Relaxed point defects in Cu3PSe4 (I-42m)

Each is one defect in a periodic cell, named by the atoms that it adds and removes. Nearby atoms may have rearranged, and its site needn't be the most stable one. Unless it was free, the lattice is the bulk crystal's, which may come from another functional.

One Se vacancy (Cu18P6Se23, charge -2), loosely relaxed in r2SCAN:
47
Lattice="2.7478 -8.2434 -5.4139 2.7478 8.2434 -5.4139 8.2434 -2.7478 5.4139" pbc="T T T"
Cu 5.505 -2.829 -8.189
Cu 8.504 -0.346 -7.756
Cu 5.098 2.969 -7.733
Se 6.725 -1.357 -6.779
Se 4.255 -4.206 -6.734
Se 4.073 1.208 -6.717
Cu 8.321 -2.63 -5.48
Cu 2.832 -2.743 -5.443
P 5.512 0 -5.361
Cu 8.249 2.712 -5.382
Cu 2.801 2.799 -5.43
P 5.427 -5.611 -5.297
Se 6.873 -4.128 -4.245
Se 9.696 -1.277 -4.073
Se 4.241 4.215 -4.131
Se 12.211 -4.271 -4.006
Se 4.164 -1.31 -4.034
Se 6.848 1.347 -4.013
Cu 8.186 -5.483 -2.837
Cu 5.522 -2.829 -2.803
Cu 10.877 -2.811 -2.711
Cu 8.256 -0.005 -2.657
Cu 2.762 0.09 -2.743
Cu 5.541 2.84 -2.691
Se 6.848 -6.806 -1.395
Se 4.216 -4.242 -1.435
Se 6.917 -1.494 -1.369
Se 9.602 1.45 -1.353
Se 4.076 1.525 -1.372
Se 6.986 4.13 -1.352
Se 9.725 -9.548 -1.323
Se 9.491 -4.13 -1.326
Se 1.403 -1.233 -1.296
Cu 10.545 5.103 -0.282
P 2.808 -2.723 -0.108
Cu 5.481 0.015 -0.084
P 8.28 -8.199 -0.033
P 8.234 -2.766 -0.005
P 8.201 2.7 -0.023
Se 9.63 -6.865 1.349
Se 6.914 -4.054 1.329
Se 4.086 -1.374 1.314
Se 9.583 -1.389 1.284
Se 6.885 1.374 1.309
Cu 5.567 -2.643 2.715
Cu 8.326 0.047 2.67
Cu 8.327 -5.409 2.753

One Cu vacancy (Cu17P6Se24, charge -1), relaxed in r2SCAN:
47
Lattice="2.7478 -8.2434 -5.4139 2.7478 8.2434 -5.4139 8.2434 -2.7478 5.4139" pbc="T T T"
Cu 5.463 -2.737 -8.172
Se 4.206 -4.181 -6.753
Se 6.813 -1.292 -6.803
Se 4.198 1.297 -6.785
P 5.51 -5.491 -5.39
Cu 2.75 -2.752 -5.41
Cu 8.27 -2.722 -5.446
P 5.507 -0.008 -5.442
Cu 2.752 2.727 -5.415
Cu 8.25 2.751 -5.385
Se 4.18 -6.81 -4.212
Se 12.31 -4.187 -4.178
Se 6.849 -4.138 -4.096
Se 4.181 -1.303 -4.083
Se 9.675 -1.292 -4.092
Se 6.805 1.301 -4.069
Se 4.186 4.169 -4.091
Cu 5.498 -8.189 -2.778
Cu 2.783 -5.519 -2.788
Cu 11.014 -2.789 -2.763
Cu 8.234 -5.494 -2.706
Cu 5.493 -2.755 -2.711
Cu 2.724 -0.034 -2.677
Cu 8.231 -0.015 -2.698
Cu 5.499 2.744 -2.705
Cu 11.021 2.766 -2.65
Cu 8.244 5.524 -2.649
Se 4.082 -4.114 -1.35
Se 6.898 -6.91 -1.328
Se 9.557 -4.049 -1.342
Se 6.932 -1.461 -1.313
Se 4.054 1.446 -1.341
Se 9.539 1.426 -1.327
Se 6.944 4.021 -1.328
Se 9.551 -9.555 -1.235
Se 1.46 -1.454 -1.238
P 8.249 -8.236 -0.037
P 2.762 -2.779 -0.037
P 8.25 -2.764 0.026
Cu 5.478 -0.01 0.001
P 8.245 2.723 0.046
Se 9.539 -6.905 1.343
Se 4.068 -1.457 1.342
Se 6.897 1.401 1.348
Se 6.926 -4.05 1.377
Se 9.554 -1.431 1.367
Cu 8.207 -0.016 2.758

One P vacancy (Cu18P5Se24, charge -3), relaxed in r2SCAN:
47
Lattice="2.7478 -8.2434 -5.4139 2.7478 8.2434 -5.4139 8.2434 -2.7478 5.4139" pbc="T T T"
Cu 5.467 -0.006 -10.732
Cu 5.596 -2.721 -8.109
Cu 8.188 -0.098 -8.131
Cu 5.344 2.75 -8.108
Se 4.21 -4.197 -6.732
Se 6.802 -1.322 -6.743
Se 4.199 1.292 -6.742
Cu 8.149 -2.737 -5.462
Cu 2.809 2.68 -5.474
P 5.508 -5.541 -5.43
P 10.97 -0.014 -5.388
P 5.51 5.47 -5.396
Cu 2.841 -2.674 -5.311
Cu 8.224 2.691 -5.32
Se 4.274 -1.219 -4.231
Se 9.59 -1.319 -4.09
Se 6.814 1.307 -4.132
Se 4.197 4.145 -4.073
Se 4.155 -6.777 -4.01
Se 6.773 -4.159 -4.042
Se 12.275 -4.197 -3.972
Cu 5.292 -2.701 -2.779
Cu 2.796 -0.179 -2.783
Cu 8.22 -5.479 -2.698
Cu 11.003 -2.609 -2.694
Cu 8.206 0.098 -2.739
Cu 5.621 2.712 -2.744
Cu 10.993 2.752 -2.699
Cu 8.241 5.467 -2.696
Se 6.925 -1.458 -1.434
Se 4.062 1.413 -1.438
Se 9.575 -9.585 -1.322
Se 6.934 -6.97 -1.343
Se 4.042 -4.084 -1.31
Se 9.563 -4.029 -1.34
Se 1.411 -1.427 -1.271
Se 9.593 1.413 -1.298
Se 6.909 4.07 -1.272
Cu 5.526 0.004 -0.091
P 8.252 -2.73 -0.012
P 8.269 2.744 0.013
Se 9.583 -6.853 1.282
Se 6.904 -4.088 1.321
Se 4.115 -1.405 1.31
Se 6.909 1.427 1.33
Se 9.615 -1.429 1.363
Cu 8.27 -0.012 2.716

One P vacancy (Cu18P5Se24, charge -2, atomic moments summing to 0.8 μB), relaxed in r2SCAN:
47
Lattice="2.7478 -8.2434 -5.4139 2.7478 8.2434 -5.4139 8.2434 -2.7478 5.4139" pbc="T T T"
Cu 5.478 -0.006 -10.733
Cu 5.595 -2.722 -8.112
Cu 8.201 -0.099 -8.1
Cu 5.372 2.734 -8.066
Se 4.214 -4.199 -6.729
Se 6.793 -1.326 -6.723
Se 4.192 1.284 -6.712
Cu 8.165 -2.74 -5.482
Cu 2.802 2.7 -5.47
P 5.502 -5.545 -5.426
P 10.974 -0.024 -5.39
P 5.512 5.494 -5.396
Cu 2.787 -2.706 -5.302
Cu 8.201 2.713 -5.321
Se 4.243 -1.255 -4.239
Se 6.775 1.304 -4.18
Se 6.789 -4.174 -4.057
Se 9.61 -1.311 -4.085
Se 4.214 4.158 -4.073
Se 4.161 -6.789 -3.998
Se 12.274 -4.189 -3.978
Cu 5.339 -2.71 -2.806
Cu 2.793 -0.155 -2.791
Cu 8.19 0.117 -2.786
Cu 8.221 -5.492 -2.698
Cu 10.996 -2.63 -2.662
Cu 5.623 2.714 -2.748
Cu 8.25 5.476 -2.698
Se 6.94 -1.443 -1.442
Se 4.069 1.414 -1.447
Se 9.575 -9.579 -1.318
Se 6.929 -6.957 -1.318
Se 4.053 -4.056 -1.328
Se 9.553 -4.047 -1.331
Se 1.419 -1.422 -1.283
Se 9.578 1.419 -1.314
Se 6.925 4.067 -1.281
Cu 5.521 0.001 -0.098
P 8.254 -2.724 -0.016
P 8.267 2.741 0.024
Se 9.571 -6.894 1.324
Se 6.912 -4.072 1.313
Se 4.116 -1.397 1.32
Se 6.911 1.42 1.325
Se 9.605 -1.425 1.358
Cu 8.241 -5.486 2.713
Cu 8.269 -0.003 2.718

One interstitial Se atom (Cu18P6Se25, charge -2), loosely relaxed in r2SCAN:
49
Lattice="2.7478 -8.2434 -5.4139 2.7478 8.2434 -5.4139 8.2434 -2.7478 5.4139" pbc="T T T"
Cu 5.374 -2.783 -8.116
Cu 8.238 -0.007 -8.052
Cu 5.569 2.717 -8.064
Se 6.788 -1.414 -6.751
Se 4.222 1.175 -6.822
Se 4.155 -4.177 -6.638
P 5.39 -0.182 -5.467
P 5.482 -5.509 -5.384
P 10.954 -0.086 -5.421
Cu 8.082 -2.792 -5.308
P 5.492 5.461 -5.335
Cu 3.178 2.37 -5.046
Cu 8.408 2.845 -5.012
Se 6.643 1.233 -4.225
Se 4.159 -6.876 -4.091
Se 12.244 -4.246 -4.139
Se 4.009 -1.472 -4.135
Se 9.635 -1.324 -4.122
Se 6.728 -4.229 -3.95
Se 4.168 4.194 -3.997
Se 9.607 -6.778 -3.825
Cu 10.976 -2.787 -2.804
Cu 5.3 -2.837 -2.693
Cu 8.086 0.078 -2.734
Cu 5.504 2.724 -2.687
Cu 8.22 5.329 -2.718
Se 8.999 2.283 -2.622
Cu 8.13 -5.511 -2.513
Cu 3.003 -0.228 -2.385
Se 6.606 -1.319 -1.496
Se 9.498 -9.599 -1.379
Se 9.452 -3.87 -1.414
Se 1.398 -1.554 -1.285
Se 6.841 -6.925 -1.165
Se 4.079 -4.157 -1.164
Se 4.176 1.433 -1.183
Se 6.759 4.146 -1.206
Se 9.399 -0.056 -0.797
Cu 10.674 -5.379 -0.055
P 8.5 -2.112 -0.128
P 8.149 2.619 -0.089
Cu 10.918 5.454 0.003
Cu 5.564 0.007 0.209
Se 7.179 -3.661 1.162
Se 9.648 -7.038 1.284
Se 4.053 -1.465 1.417
Se 9.878 -1.51 1.756
Cu 8.458 -5.35 2.314
Cu 8.32 -0.047 2.761

One interstitial Se atom (Cu18P6Se25, charge -1, atomic moments summing to 0.8 μB), loosely relaxed in r2SCAN:
49
Lattice="2.7478 -8.2434 -5.4139 2.7478 8.2434 -5.4139 8.2434 -2.7478 5.4139" pbc="T T T"
Cu 5.38 -2.769 -8.121
Cu 8.25 -0.008 -8.067
Cu 5.572 2.715 -8.059
Se 6.798 -1.411 -6.763
Se 4.227 1.169 -6.812
Se 4.167 -4.18 -6.653
P 5.418 -0.171 -5.478
P 5.472 -5.519 -5.377
P 10.959 -0.069 -5.412
Cu 8.092 -2.763 -5.299
P 5.495 5.455 -5.343
Cu 3.168 2.364 -5.039
Cu 8.432 2.825 -5.017
Se 6.658 1.244 -4.199
Se 4.154 -6.878 -4.088
Se 12.25 -4.24 -4.139
Se 4.041 -1.439 -4.134
Se 9.637 -1.32 -4.104
Se 6.72 -4.224 -3.971
Se 4.162 4.199 -4
Cu 10.972 -2.78 -2.792
Cu 5.296 -2.843 -2.698
Cu 8.06 0.045 -2.719
Cu 5.492 2.737 -2.687
Cu 8.201 5.332 -2.677
Cu 8.146 -5.502 -2.571
Se 8.993 2.242 -2.568
Cu 2.978 -0.203 -2.424
Se 6.616 -1.369 -1.474
Se 9.496 -9.584 -1.369
Se 9.468 -3.898 -1.398
Se 1.406 -1.549 -1.292
Se 6.868 -6.918 -1.198
Se 4.081 -4.163 -1.165
Se 4.153 1.44 -1.199
Se 6.738 4.15 -1.197
Se 9.39 -0.073 -0.793
Cu 10.734 -5.412 -0.053
P 8.49 -2.149 -0.131
P 8.145 2.676 -0.083
Cu 10.923 5.455 -0.012
Cu 5.54 0.007 0.169
Se 7.161 -3.66 1.215
Se 9.635 -7.041 1.299
Se 4.058 -1.476 1.409
Se 6.876 1.461 1.52
Se 9.836 -1.494 1.751
Cu 8.439 -5.358 2.349
Cu 8.298 -0.025 2.764

One interstitial Se atom (Cu18P6Se25, charge -3, atomic moments summing to 0.8 μB), loosely relaxed in r2SCAN:
49
Lattice="2.7478 -8.2434 -5.4139 2.7478 8.2434 -5.4139 8.2434 -2.7478 5.4139" pbc="T T T"
Cu 5.387 -2.793 -8.121
Cu 5.556 2.702 -8.065
Cu 8.247 0.012 -8.04
Se 6.785 -1.408 -6.755
Se 4.194 1.181 -6.808
Se 4.14 -4.167 -6.647
P 5.374 -0.177 -5.463
P 5.472 -5.503 -5.388
P 10.959 -0.088 -5.407
Cu 8.077 -2.791 -5.311
P 5.482 5.445 -5.302
Cu 3.132 2.382 -5.045
Cu 8.425 2.909 -5.045
Se 6.665 1.239 -4.259
Se 4.151 -6.883 -4.089
Se 12.269 -4.25 -4.147
Se 3.986 -1.466 -4.134
Se 9.641 -1.343 -4.115
Se 6.713 -4.225 -3.953
Se 4.178 4.145 -3.965
Se 9.623 -6.775 -3.847
Cu 10.988 -2.808 -2.81
Cu 8.077 0.039 -2.767
Cu 5.274 -2.85 -2.697
Se 9.017 2.289 -2.689
Cu 5.535 2.673 -2.675
Cu 8.216 5.337 -2.686
Cu 8.133 -5.514 -2.543
Cu 3.007 -0.228 -2.349
Se 6.568 -1.326 -1.499
Se 9.509 -9.593 -1.371
Se 9.438 -3.867 -1.423
Se 1.402 -1.548 -1.269
Se 6.858 -6.913 -1.16
Se 4.063 -4.169 -1.158
Se 4.179 1.426 -1.162
Se 6.756 4.13 -1.19
Se 9.369 -0.022 -0.811
Cu 10.684 -5.373 -0.092
P 8.495 -2.08 -0.123
P 8.178 2.6 -0.129
Cu 10.919 5.46 -0.002
Cu 5.557 0 0.221
Se 7.193 -3.637 1.188
Se 9.66 -7.02 1.284
Se 4.065 -1.461 1.441
Se 9.884 -1.538 1.787
Cu 8.487 -5.322 2.325
Cu 8.321 -0.045 2.753

One interstitial Cu atom (Cu19P6Se24, charge +1), relaxed in r2SCAN:
49
Lattice="2.7478 -8.2434 -5.4139 2.7478 8.2434 -5.4139 8.2434 -2.7478 5.4139" pbc="T T T"
Cu 5.489 -2.692 -8.143
Cu 8.214 0.036 -8.089
Cu 5.473 2.749 -8.114
Se 4.238 -4.143 -6.72
Se 6.779 -1.287 -6.732
Se 4.168 1.319 -6.735
P 5.495 -5.492 -5.382
Cu 2.75 -2.748 -5.406
Cu 8.217 -2.726 -5.395
P 5.476 0.011 -5.398
P 10.952 0.03 -5.373
Cu 8.2 2.756 -5.41
P 5.469 5.488 -5.425
Se 4.157 -6.799 -4.077
Se 6.803 -4.165 -4.058
Se 12.302 -4.148 -4.088
Se 4.162 -1.3 -4.07
Se 9.638 -1.296 -4.059
Se 6.784 1.336 -4.062
Se 4.155 4.208 -4.08
Cu 8.205 -5.5 -2.706
Cu 5.474 -2.732 -2.698
Cu 10.999 -2.717 -2.728
Cu 2.731 0.002 -2.693
Cu 8.197 0.016 -2.698
Cu 10.991 2.742 -2.695
Cu 5.474 2.776 -2.72
Cu 8.191 5.465 -2.67
Se 9.61 -4.109 -1.397
Se 4.033 1.468 -1.351
Se 9.535 -9.532 -1.317
Se 6.913 -6.919 -1.312
Se 4.031 -4.044 -1.338
Se 6.961 -1.481 -1.32
Se 1.428 -1.439 -1.338
Se 9.532 1.445 -1.338
Se 6.895 4.053 -1.313
P 8.303 -2.831 -0.049
Cu 0.013 0 -0.002
Cu 10.986 0.021 0.001
P 8.26 2.771 -0.012
Cu 5.404 0.1 0.051
Se 9.557 -6.911 1.346
Se 6.923 -4.09 1.327
Se 9.563 -1.44 1.331
Se 4.015 -1.41 1.361
Cu 6.906 -1.351 1.373
Se 6.938 1.471 1.353
Cu 8.303 0.071 2.795

One interstitial P atom (Cu18P7Se24, charge +3), loosely relaxed in r2SCAN:
49
Lattice="2.7478 -8.2434 -5.4139 2.7478 8.2434 -5.4139 8.2434 -2.7478 5.4139" pbc="T T T"
Cu 8.188 -0.057 -8.192
Cu 5.484 -2.689 -8.14
Cu 5.504 2.708 -8.084
Se 4.259 -4.175 -6.749
Se 6.76 -1.281 -6.737
Se 4.147 1.338 -6.7
P 5.518 -5.517 -5.407
Cu 8.259 -2.666 -5.425
P 5.45 -0.015 -5.387
P 10.992 -0.04 -5.406
Cu 8.141 2.618 -5.399
P 5.493 5.484 -5.424
Se 4.174 -6.796 -4.088
Se 6.827 -4.134 -4.12
Se 12.341 -4.075 -4.081
Se 4.095 -1.348 -4.106
Se 9.68 -1.308 -4.055
Se 4.163 4.234 -4.082
Se 6.74 1.276 -4.008
Cu 5.388 -2.821 -2.78
Cu 10.994 -2.73 -2.667
Cu 8.249 0.01 -2.672
Cu 5.511 2.83 -2.737
Cu 7.949 -5.532 -2.621
Cu 2.969 -0.08 -2.502
Se 9.556 -4.228 -1.458
Se 9.581 1.638 -1.491
Se 9.568 -9.542 -1.365
Se 6.963 -1.606 -1.403
Se 6.94 4.202 -1.404
Se 6.829 -7.055 -1.294
Se 4.046 -4.084 -1.316
Se 1.429 -1.435 -1.331
Se 4.172 1.499 -1.298
P 8.224 -3.063 -0.1
P 8.253 3.007 -0.058
Cu 10.976 -5.563 -0.043
Cu 5.618 -0.039 -0.004
Cu 0.031 0.055 -0.031
Cu 10.862 0.094 0.004
P 8.472 0.015 0.325
Se 9.623 -6.993 1.306
Se 6.845 -4.176 1.281
Se 4.064 -1.408 1.282
Se 6.803 1.574 1.41
Se 9.695 -1.55 1.488
Cu 8.406 -5.442 2.522
Cu 5.55 -2.668 2.594
Cu 8.263 0.075 2.682

One interstitial P atom (Cu18P7Se24, charge +1), loosely relaxed in r2SCAN:
49
Lattice="2.7478 -8.2434 -5.4139 2.7478 8.2434 -5.4139 8.2434 -2.7478 5.4139" pbc="T T T"
Cu 5.209 -2.821 -8.418
Cu 8.179 -0.057 -8.072
Se 6.73 -1.45 -6.839
Se 4.141 -4.21 -6.743
Se 4.365 1.275 -6.704
Cu 8.219 -2.719 -5.477
Cu 2.99 -8.024 -5.436
P 5.566 -5.451 -5.428
P 5.567 -0.116 -5.418
P 10.997 0.018 -5.382
Cu 8.276 2.7 -5.376
P 5.498 5.44 -5.401
Cu 2.913 2.445 -5.269
Se 9.674 -1.379 -4.15
Se 6.926 -4.168 -4.093
Se 4.181 -1.379 -4.081
Se 6.853 1.242 -4.054
Se 4.204 4.136 -4.059
Se 4.285 -6.673 -4.026
Se 12.448 -3.648 -3.976
Cu 2.719 -5.377 -2.769
Cu 5.472 -2.844 -2.764
Cu 8.055 -0.339 -2.801
Cu 8.262 -5.53 -2.691
Cu 5.623 2.744 -2.71
Cu 2.794 -0.125 -2.62
Cu 10.915 -2.566 -2.532
Cu 10.513 2.775 -2.215
Se 9.644 0.709 -1.395
Se 4.082 1.469 -1.394
Se 6.937 4.209 -1.404
Se 9.523 -9.566 -1.293
Se 6.924 -6.978 -1.337
Se 4.077 -4.112 -1.297
Se 9.581 -4.102 -1.331
Se 6.854 -1.619 -1.275
Se 1.415 -1.525 -1.299
P 8.933 3.574 -0.492
Cu 5.475 -0.034 -0.115
Cu 10.951 -5.579 0.054
P 8.242 -2.872 0.06
P 8.909 1.706 0.56
Se 3.973 -1.345 1.237
Se 6.828 1.249 1.347
Se 9.408 -6.836 1.446
Se 6.843 -4.082 1.425
Se 9.577 -1.6 1.435
Cu 5.402 -2.566 2.584
Cu 8.23 -0.132 2.73

Se in place of one Cu atom (Cu17P6Se25, charge +1), loosely relaxed in r2SCAN:
48
Lattice="2.7478 -8.2434 -5.4139 2.7478 8.2434 -5.4139 8.2434 -2.7478 5.4139" pbc="T T T"
Cu 5.574 -2.728 -8.133
Se 6.84 -1.231 -6.818
Se 4.259 1.34 -6.783
Se 4.249 -4.141 -6.748
Cu 8.293 -2.655 -5.499
P 5.629 -5.391 -5.397
Cu 2.801 -2.697 -5.416
P 5.524 0.01 -5.429
Cu 2.758 2.682 -5.434
Cu 8.271 2.771 -5.359
P 5.594 5.396 -5.412
Se 4.298 -6.683 -4.226
Se 6.932 -4.032 -4.117
Se 4.207 -1.28 -4.068
Se 9.676 -1.274 -4.11
Se 6.83 1.307 -4.075
Se 4.164 4.156 -4.122
Se 12.026 -4.378 -3.924
Cu 5.496 -8.114 -2.78
Cu 2.854 -5.498 -2.778
Cu 5.48 2.733 -2.761
Cu 8.233 -5.433 -2.732
Cu 5.548 -2.721 -2.717
Cu 2.786 0.025 -2.662
Cu 8.226 -0.035 -2.71
Cu 11.008 2.709 -2.685
Cu 8.171 5.442 -2.719
Cu 10.932 -2.625 -2.616
Se 9.345 -9.4 -1.402
Se 6.896 -6.835 -1.351
Se 4.164 -4.113 -1.361
Se 1.615 -1.596 -1.37
Se 9.543 -4.04 -1.303
Se 6.941 -1.438 -1.282
Se 9.545 1.392 -1.339
Se 4.113 1.464 -1.305
Se 6.904 4.001 -1.343
P 8.087 2.555 -0.054
Se 10.434 5.112 -0.086
P 8.186 -8.093 0.042
Cu 5.439 -0.079 0.039
P 8.245 -2.745 0.052
Se 9.605 -6.892 1.342
Se 6.952 -4.051 1.4
Se 4.016 -1.46 1.377
Se 9.583 -1.429 1.382
Se 6.844 1.335 1.394
Cu 8.288 -0.019 2.779

Cu in place of one Se atom (Cu19P6Se23, charge +1), relaxed in r2SCAN:
48
Lattice="2.7478 -8.2434 -5.4139 2.7478 8.2434 -5.4139 8.2434 -2.7478 5.4139" pbc="T T T"
Cu 5.495 -2.801 -8.146
Cu 8.268 -0.066 -8.012
Cu 5.372 2.751 -7.984
Se 6.738 -1.294 -6.791
Se 4.142 1.235 -6.752
Se 4.217 -4.201 -6.733
Cu 8.242 -2.702 -5.494
P 5.449 -5.555 -5.353
Cu 2.789 -2.754 -5.419
P 5.489 0.003 -5.368
P 5.486 5.493 -5.397
Cu 4.133 -6.839 -4.112
Se 6.81 -4.143 -4.14
Se 4.196 -1.319 -4.055
Se 9.672 -1.301 -4.097
Se 6.826 1.328 -4.064
Se 4.187 4.16 -4.096
Se 12.279 -4.205 -4.019
Cu 8.226 -5.441 -2.782
Cu 5.527 -2.788 -2.698
Cu 10.903 -2.789 -2.712
Cu 2.786 0.037 -2.715
Cu 8.243 -0.002 -2.696
Cu 5.525 2.765 -2.7
Se 6.978 -6.906 -1.359
Se 9.579 1.464 -1.372
Se 6.981 4.082 -1.355
Se 9.619 -9.512 -1.342
Se 4.064 -4.069 -1.349
Se 9.533 -4.089 -1.311
Se 6.95 -1.455 -1.334
Se 1.475 -1.383 -1.309
Se 4.058 1.477 -1.331
Cu 5.5 0.007 -0.052
Cu 10.826 5.347 -0.098
P 8.265 -8.254 0.008
Cu 5.51 -5.504 0.005
P 8.253 -2.751 0.014
Cu 10.98 -0.011 -0.028
P 8.248 2.734 -0.021
Se 9.641 -6.938 1.338
Se 6.924 -4.054 1.338
Se 4.039 -1.35 1.328
Se 9.571 -1.42 1.345
Se 6.918 1.449 1.293
Cu 8.321 -5.461 2.69
Cu 5.514 -2.671 2.683
Cu 8.275 0.066 2.671

Cu in place of one Se atom (Cu19P6Se23, charge -1), loosely relaxed in r2SCAN:
48
Lattice="2.7478 -8.2434 -5.4139 2.7478 8.2434 -5.4139 8.2434 -2.7478 5.4139" pbc="T T T"
Cu 5.411 -2.85 -8.114
Cu 8.261 -0.098 -7.873
Cu 5.36 2.713 -7.872
Se 6.659 -1.305 -6.821
Se 4.172 -4.221 -6.683
Se 4.078 1.223 -6.694
Cu 8.45 -2.491 -5.681
P 5.581 -5.491 -5.363
Cu 2.763 2.791 -5.389
Cu 2.774 -2.752 -5.343
P 5.472 -0.004 -5.348
Cu 8.3 2.759 -5.177
Se 7.05 -3.977 -4.411
Se 9.759 -1.282 -4.101
Se 4.185 4.27 -4.099
Se 12.168 -4.289 -3.996
Se 4.199 -1.345 -3.999
Se 6.82 1.287 -4.004
Cu 5.219 -5.881 -3.216
Cu 8.118 -5.434 -2.879
Cu 5.619 -2.904 -2.866
Cu 5.493 2.817 -2.759
Cu 10.877 -2.821 -2.664
Cu 8.285 -0.052 -2.677
Cu 2.755 0.04 -2.724
Se 4.383 -4.412 -1.541
Se 6.735 -6.699 -1.438
Se 6.912 -1.497 -1.353
Se 9.582 1.442 -1.354
Se 4.092 1.478 -1.39
Se 7.013 4.058 -1.433
Se 9.669 -9.532 -1.251
Se 9.483 -4.157 -1.292
Se 1.405 -1.278 -1.236
Cu 10.574 5.137 -0.186
P 2.762 -2.683 -0.059
P 8.338 -8.181 0.015
P 8.232 -2.766 0.006
Cu 5.464 -0.028 -0.033
P 8.194 2.687 -0.034
Se 9.558 -1.422 1.324
Se 6.865 1.398 1.312
Se 6.927 -3.978 1.442
Se 3.951 -1.288 1.366
Se 9.68 -6.96 1.454
Cu 8.337 -5.441 2.735
Cu 5.462 -2.536 2.724
Cu 8.272 0.039 2.676

Cu in place of one Se atom (Cu19P6Se23, charge -3), loosely relaxed in r2SCAN:
48
Lattice="2.7478 -8.2434 -5.4139 2.7478 8.2434 -5.4139 8.2434 -2.7478 5.4139" pbc="T T T"
Cu 7.024 -0.293 -8.714
Cu 5.084 1.34 -8.467
Cu 5.6 -2.505 -8.139
Se 4.311 -4.015 -6.781
Se 6.877 -1.208 -6.573
Se 4.047 1.272 -6.393
P 5.625 -5.391 -5.432
Cu 8.526 -2.658 -5.442
Cu 2.77 -2.802 -5.293
Cu 2.917 -7.931 -5.207
P 5.462 -0.038 -5.226
Se 7.114 -4.086 -4.232
Se 12.345 -4.012 -4.11
Se 4.207 4.329 -4.088
Cu 4.359 -6.242 -3.957
Se 9.749 -1.235 -4.016
Se 6.85 1.346 -4.029
Se 4.228 -1.428 -3.861
Cu 5.567 2.897 -2.765
Cu 8.272 -5.534 -2.691
Cu 5.576 -3.064 -2.703
Cu 2.767 0.006 -2.656
Cu 11.024 -2.724 -2.613
Cu 8.182 -0.026 -2.613
Se 4.198 -4.859 -2.007
Se 6.991 -7.061 -1.357
Se 4.138 1.551 -1.443
Se 7.082 4.142 -1.435
Se 9.669 -9.516 -1.299
Se 9.569 -4.108 -1.272
Se 6.847 -1.534 -1.324
Se 1.346 -1.294 -1.252
Se 9.542 1.48 -1.344
Cu 5.503 -5.592 -0.163
P 2.839 -2.662 -0.119
P 8.331 -8.176 0.013
P 8.216 -2.771 0.023
Cu 5.351 -0.012 0.017
P 8.238 2.773 0.023
Cu 10.862 0.205 0.188
Se 6.817 -4.071 1.286
Se 6.905 1.375 1.285
Se 9.537 -1.429 1.407
Se 3.75 -1.177 1.443
Se 9.683 -7.079 1.483
Cu 8.306 -5.451 2.65
Cu 5.499 -2.463 2.555
Cu 8.325 0.122 2.757

Cu in place of one Se atom (Cu19P6Se23, charge -2, atomic moments summing to 0.8 μB), loosely relaxed in r2SCAN:
48
Lattice="2.7478 -8.2434 -5.4139 2.7478 8.2434 -5.4139 8.2434 -2.7478 5.4139" pbc="T T T"
Cu 7.046 -0.264 -8.702
Cu 5.064 1.333 -8.504
Cu 5.542 -2.494 -8.124
Se 4.3 -4.034 -6.765
Se 6.874 -1.221 -6.583
Se 4.053 1.299 -6.412
P 5.649 -5.336 -5.397
Cu 8.534 -2.655 -5.446
Cu 2.763 -2.804 -5.29
Cu 2.941 -7.951 -5.218
P 5.464 -0.023 -5.249
Se 7.13 -4.061 -4.199
Se 12.338 -4.021 -4.142
Cu 4.328 -6.234 -3.955
Se 9.758 -1.22 -4.037
Se 6.853 1.355 -4.045
Se 4.175 4.323 -4.043
Se 4.233 -1.4 -3.888
Cu 5.531 2.85 -2.758
Cu 8.272 -5.53 -2.682
Cu 5.604 -2.999 -2.699
Cu 11.032 -2.723 -2.623
Cu 2.772 -0.001 -2.646
Cu 8.19 -0.022 -2.623
Se 4.202 -4.755 -2.031
Se 6.983 -7.073 -1.38
Se 4.107 1.536 -1.386
Se 7.062 4.113 -1.434
Se 9.659 -9.519 -1.301
Se 9.582 -4.098 -1.275
Se 6.859 -1.503 -1.303
Se 9.556 1.48 -1.348
Se 1.378 -1.34 -1.245
Cu 5.481 -5.58 -0.214
P 2.819 -2.722 -0.084
P 8.336 -8.155 -0.001
P 8.225 -2.769 0.019
Cu 5.353 -0.017 0.039
P 8.239 2.763 0.01
Cu 10.848 0.184 0.205
Se 6.843 -4.085 1.27
Se 6.914 1.391 1.295
Se 9.53 -1.449 1.414
Se 3.758 -1.228 1.442
Se 9.698 -7.089 1.478
Cu 5.505 -2.518 2.567
Cu 8.331 -5.463 2.652
Cu 8.313 0.118 2.76

Cu in place of one P atom (Cu19P5Se24, charge -2), loosely relaxed in r2SCAN:
48
Lattice="2.7478 -8.2434 -5.4139 2.7478 8.2434 -5.4139 8.2434 -2.7478 5.4139" pbc="T T T"
Cu 5.472 0.008 -10.74
Cu 5.556 -2.756 -8.183
Cu 8.247 -0.077 -8.179
Cu 5.39 2.773 -8.172
Se 4.201 -4.166 -6.759
Se 6.806 -1.325 -6.85
Se 4.181 1.327 -6.825
Cu 8.147 -2.714 -5.48
Cu 2.794 2.676 -5.46
P 5.5 -5.497 -5.426
Cu 2.803 -2.693 -5.4
Cu 5.506 0.003 -5.373
P 10.964 -0.01 -5.405
P 5.515 5.452 -5.395
Cu 8.244 2.694 -5.343
Se 6.801 -4.137 -4.062
Se 9.577 -1.319 -4.109
Se 4.2 4.114 -4.088
Se 4.182 -6.776 -4.033
Se 12.274 -4.179 -4.003
Se 4.126 -1.352 -4.016
Se 6.882 1.352 -4.009
Cu 8.219 -5.483 -2.711
Cu 5.392 -2.782 -2.676
Cu 10.979 -2.647 -2.732
Cu 2.708 -0.093 -2.657
Cu 8.251 0.027 -2.669
Cu 10.993 2.74 -2.708
Cu 5.58 2.754 -2.686
Cu 8.257 5.475 -2.702
Se 6.921 -6.958 -1.355
Se 9.569 -4.04 -1.358
Se 6.943 -1.481 -1.383
Se 4.049 1.442 -1.399
Se 9.573 -9.569 -1.327
Se 4.038 -4.131 -1.298
Se 9.595 1.423 -1.297
Se 6.935 4.087 -1.275
Se 1.389 -1.467 -1.243
Cu 5.529 0.008 -0.086
P 8.276 -2.748 0.007
P 8.262 2.746 0.011
Se 9.56 -6.862 1.259
Se 6.926 -4.077 1.322
Se 4.133 -1.427 1.289
Se 6.905 1.432 1.323
Se 9.611 -1.423 1.373
Cu 8.258 0.004 2.706
